Relaxed structures: Pnma Bi2S3(100) on P31c Si3N4(10-10)

2 cells of Bi2S3(100) on 2 of Si3N4(10-10), with [010] along [1-210]; the film is strained by +1.1% and −2.9% in the plane and +1.1% along its normal. The learned potential PET-MAD placed the film on the substrate, for up to three pairs of terminations. DFT then relaxed up to 6 Å on each side of the interface, with the rest of the substrate held and the rest of the film rigid, and the same atoms of each slab alone.

The strained slab of Pnma Bi2S3(100) alone (32 Bi and 48 S atoms), relaxed in r2SCAN+rVV10:
80
Lattice="0 7.7442 0 -11.2272 0 0 0 0 35.84" pbc="T T F"
S -3.645 0.289 6.758
S -3.644 4.161 6.759
Bi -5.31 2.225 7.524
Bi -5.311 6.098 7.524
S -0.667 2.225 7.689
S -0.667 6.098 7.689
S -7.295 0.288 8.763
S -7.296 4.16 8.763
Bi -1.912 0.29 8.925
Bi -1.912 4.161 8.925
Bi -9.405 2.226 9.568
Bi -9.405 6.099 9.568
S -4.35 2.225 9.873
S -4.35 6.096 9.873
S -10.835 0.289 10.739
S -10.834 4.162 10.739
Bi -6.135 0.287 11.124
Bi -6.135 4.16 11.124
S -7.98 2.224 11.794
S -7.981 6.096 11.794
S -2.395 0.306 12.577
S -2.395 4.178 12.577
Bi -0.582 2.241 13.206
Bi -0.582 6.113 13.206
S -5.232 2.224 13.614
S -5.232 6.096 13.614
S -10.001 0.294 14.497
S -10.001 4.166 14.497
Bi -3.876 0.284 14.842
Bi -3.876 4.157 14.842
Bi -7.8 2.234 15.245
Bi -7.8 6.106 15.245
S -1.675 2.227 15.59
S -1.675 6.099 15.59
S -6.44 0.297 16.473
S -6.44 4.169 16.473
Bi -11.092 0.277 16.884
Bi -11.092 4.149 16.884
S -9.274 2.215 17.511
S -9.274 6.087 17.511
S -3.663 0.279 18.33
S -3.663 4.151 18.33
Bi -5.477 2.216 18.96
Bi -5.477 6.088 18.96
S -0.823 2.235 19.369
S -0.823 6.107 19.369
S -7.289 0.295 20.25
S -7.289 4.167 20.25
Bi -2.183 0.297 20.594
Bi -2.183 4.169 20.594
Bi -9.487 2.227 20.999
Bi -9.487 6.099 20.999
S -4.384 2.234 21.345
S -4.384 6.106 21.345
S -10.846 0.293 22.222
S -10.846 4.165 22.222
Bi -6.199 0.306 22.632
Bi -6.199 4.178 22.632
S -8.012 2.241 23.266
S -8.012 6.113 23.266
S -2.363 0.301 24.048
S -2.363 4.173 24.048
Bi -0.528 2.235 24.717
Bi -0.528 6.107 24.717
S -5.233 2.237 25.11
S -5.233 6.109 25.11
S -9.966 0.302 25.968
S -9.966 4.174 25.968
Bi -3.8 0.3 26.285
Bi -3.8 4.172 26.285
Bi -7.537 2.236 26.916
Bi -7.537 6.108 26.916
S -1.694 2.239 27.078
S -1.694 6.112 27.078
S -6.296 0.302 28.155
S -6.296 4.174 28.155
Bi -10.947 0.298 28.314
Bi -10.947 4.17 28.314
S -9.288 2.236 29.084
S -9.288 6.108 29.084

The interface (32 Bi, 96 N, 48 S and 72 Si atoms), relaxed in r2SCAN+rVV10:
248
Lattice="0 7.7442 0 -11.2272 0 0 0 0 57.6" pbc="T T F"
N -10.384 6.242 6.694
N -4.771 6.242 6.694
N -9.709 1.291 6.877
N -4.096 1.291 6.877
N -8.443 3.973 7.275
N -2.829 3.973 7.275
Si -10.549 0.008 7.385
Si -4.936 0.008 7.385
Si -9.388 5.329 7.577
Si -3.775 5.329 7.577
Si -9.474 2.566 7.886
Si -3.86 2.566 7.886
Si -7.068 3.574 8.544
Si -1.454 3.574 8.544
N -11.09 2.799 8.782
N -5.476 2.799 8.782
N -5.782 0 8.927
N -0.168 0 8.927
N -8.212 2.407 9.084
N -2.599 2.407 9.084
N -9.683 5.553 9.25
N -4.07 5.553 9.25
N -6.954 5.07 9.449
N -1.34 5.07 9.449
Si -5.631 6.179 9.704
Si -0.017 6.179 9.704
Si -5.647 1.431 9.972
Si -0.034 1.431 9.972
Si -8.431 5.232 10.367
Si -2.817 5.232 10.367
Si -8.442 2.238 10.734
Si -2.828 2.238 10.734
N -9.784 1.181 10.946
N -4.171 1.181 10.946
N -6.88 1.651 11.233
N -1.266 1.651 11.233
N -8.733 3.848 11.338
N -3.12 3.848 11.338
N -11.046 6.541 11.392
N -5.433 6.541 11.392
N -8.233 6.516 11.487
N -2.62 6.516 11.487
Si -9.64 7.454 11.848
Si -4.027 7.454 11.848
Si -6.78 6.429 12.434
Si -1.166 6.429 12.434
Si -6.78 1.629 12.977
Si -1.166 1.629 12.977
Si -8.422 4.094 13.006
Si -2.808 4.094 13.006
N -6.89 4.9 13.25
N -1.277 4.9 13.25
N -8.203 2.452 13.534
N -2.589 2.452 13.534
N -9.584 0 13.555
N -6.777 0 13.555
N -3.97 0 13.555
N -1.163 0 13.555
N -11.009 2.452 13.576
N -5.396 2.452 13.576
N -9.697 4.9 13.86
N -4.083 4.9 13.86
Si -9.587 1.629 14.133
Si -3.973 1.629 14.133
Si -5.615 4.094 14.105
Si -0.001 4.094 14.105
Si -9.587 6.429 14.677
Si -3.973 6.429 14.677
Si -6.78 7.431 15.255
Si -1.166 7.431 15.255
N -11.009 6.5 15.668
N -8.203 6.536 15.689
N -5.396 6.5 15.668
N -2.589 6.536 15.689
N -5.929 3.872 15.791
N -0.316 3.872 15.791
N -9.697 1.687 15.866
N -4.083 1.687 15.866
N -6.89 1.158 16.171
N -1.277 1.158 16.171
Si -5.615 2.301 16.442
Si -0.001 2.301 16.442
Si -5.615 5.221 16.826
Si -0.001 5.221 16.826
Si -8.422 1.349 16.991
Si -2.808 1.349 16.991
Si -8.422 6.173 17.375
Si -2.808 6.173 17.375
N -9.697 5.03 17.646
N -4.083 5.03 17.646
N -8.736 0 18.026
N -3.123 0 18.026
N -6.89 5.559 17.951
N -1.277 5.559 17.951
N -8.203 2.628 18.149
N -2.589 2.628 18.149
N -11.009 2.664 18.128
N -5.396 2.664 18.128
Si -9.587 3.558 18.562
Si -3.973 3.558 18.562
Si -6.78 2.557 19.14
Si -1.166 2.557 19.14
Si -8.422 0.222 19.712
Si -2.808 0.222 19.712
Si -6.78 5.501 19.684
Si -1.166 5.501 19.684
N -6.89 1.028 19.957
N -1.277 1.028 19.957
N -8.203 6.324 20.241
N -2.589 6.324 20.241
N -9.584 3.872 20.262
N -6.777 3.872 20.262
N -3.97 3.872 20.262
N -1.163 3.872 20.262
N -11.009 6.324 20.283
N -5.396 6.324 20.283
N -9.697 1.028 20.567
N -4.083 1.028 20.567
Si -5.615 0.222 20.811
Si -0.001 0.222 20.811
Si -9.587 5.501 20.84
Si -3.973 5.501 20.84
Si -9.591 2.564 21.363
Si -4.011 2.56 21.396
Si -1.218 3.553 21.941
Si -6.806 3.599 21.99
N -11.044 2.627 22.315
N -5.428 2.645 22.4
N -8.228 2.679 22.389
N -2.638 2.68 22.43
N -5.889 0.009 22.525
N -9.681 5.542 22.542
N -0.338 7.706 22.466
N -4.079 5.532 22.623
N -1.326 5.029 22.803
N -6.912 5.069 22.944
Si -0.012 6.099 23.038
Si -5.6 6.186 23.229
Si -0.029 1.339 23.415
Si -5.647 1.369 23.579
Si -8.46 5.301 23.77
Si -2.766 5.282 23.76
Si -8.482 2.321 24.064
Si -2.809 2.348 24.119
N -9.783 1.177 24.318
N -4.113 1.254 24.447
N -1.262 1.675 24.566
N -6.958 1.717 24.673
N -8.788 3.894 24.736
N -10.99 6.249 24.692
N -2.51 6.653 24.823
N -2.862 3.91 24.903
N -8.312 6.609 24.945
N -5.383 6.563 24.916
Si -9.826 7.415 25.21
Si -3.957 7.48 25.308
Si -1.017 6.545 25.803
Si -6.824 6.452 26.011
Si -0.7 1.558 26.154
Si -8.042 3.884 26.29
Si -7.238 1.379 26.385
N -11.164 0.108 26.497
Si -2.268 4.021 26.539
N -6.938 4.957 26.736
N -8.347 2.42 26.982
N -1.376 5.398 26.97
N -6.77 0.003 27.058
N -1.356 2.684 27.118
S -3.701 0.181 27.422
S -3.911 4.051 28.042
Bi -2.364 6.083 28.868
Bi -2.352 2.175 29.202
S -6.976 2.13 29.729
S -7.029 6.008 29.691
S -0.732 4.014 30.407
S -0.513 0.195 30.491
Bi -6.093 0.173 31.171
Bi -6.088 4.09 31.17
Bi -9.851 2.143 31.333
Bi -9.75 6.015 31.354
S -3.561 6.029 31.589
S -3.611 2.116 31.674
S -8.406 0.189 32.616
S -8.345 4.071 32.656
Bi -1.936 0.155 32.794
Bi -2.013 4.077 32.798
S -0.017 2.161 33.486
S -0.012 5.956 33.47
S -5.491 0.205 34.43
S -5.491 4.077 34.43
Bi -7.304 2.142 35.059
Bi -7.304 6.014 35.059
S -2.654 2.159 35.467
S -2.654 6.03 35.467
S -9.112 0.217 36.35
S -9.112 4.089 36.35
Bi -4.01 0.226 36.695
Bi -4.01 4.098 36.695
Bi -0.086 2.149 37.098
Bi -0.086 6.021 37.098
S -6.211 2.155 37.443
S -6.211 6.027 37.443
S -1.446 0.214 38.326
S -1.446 4.086 38.326
Bi -8.021 0.234 38.737
Bi -8.021 4.106 38.737
S -9.839 2.168 39.364
S -9.839 6.04 39.364
S -4.223 0.232 40.183
S -4.223 4.104 40.183
Bi -2.409 2.167 40.813
Bi -2.409 6.039 40.813
S -7.062 2.148 41.221
S -7.062 6.02 41.221
S -0.597 0.215 42.103
S -0.597 4.088 42.103
Bi -5.703 0.214 42.447
Bi -5.703 4.086 42.447
Bi -9.626 2.156 42.852
Bi -9.626 6.028 42.852
S -3.502 2.149 43.198
S -3.502 6.021 43.198
S -8.267 0.218 44.075
S -8.267 4.09 44.075
Bi -1.687 0.205 44.485
Bi -1.687 4.077 44.485
S -11.101 2.142 45.119
S -11.101 6.014 45.119
S -5.523 0.209 45.901
S -5.523 4.082 45.901
Bi -7.358 2.148 46.57
Bi -7.358 6.02 46.57
S -2.652 2.146 46.963
S -2.652 6.018 46.963
S -9.148 0.208 47.821
S -9.148 4.08 47.821
Bi -4.086 0.211 48.138
Bi -4.086 4.083 48.138
Bi -0.349 2.147 48.769
Bi -0.349 6.019 48.769
S -6.192 2.143 48.931
S -6.192 6.016 48.931
S -1.59 0.209 50.008
S -1.59 4.081 50.008
Bi -8.166 0.212 50.167
Bi -8.166 4.084 50.167
S -9.825 2.147 50.937
S -9.825 6.019 50.937
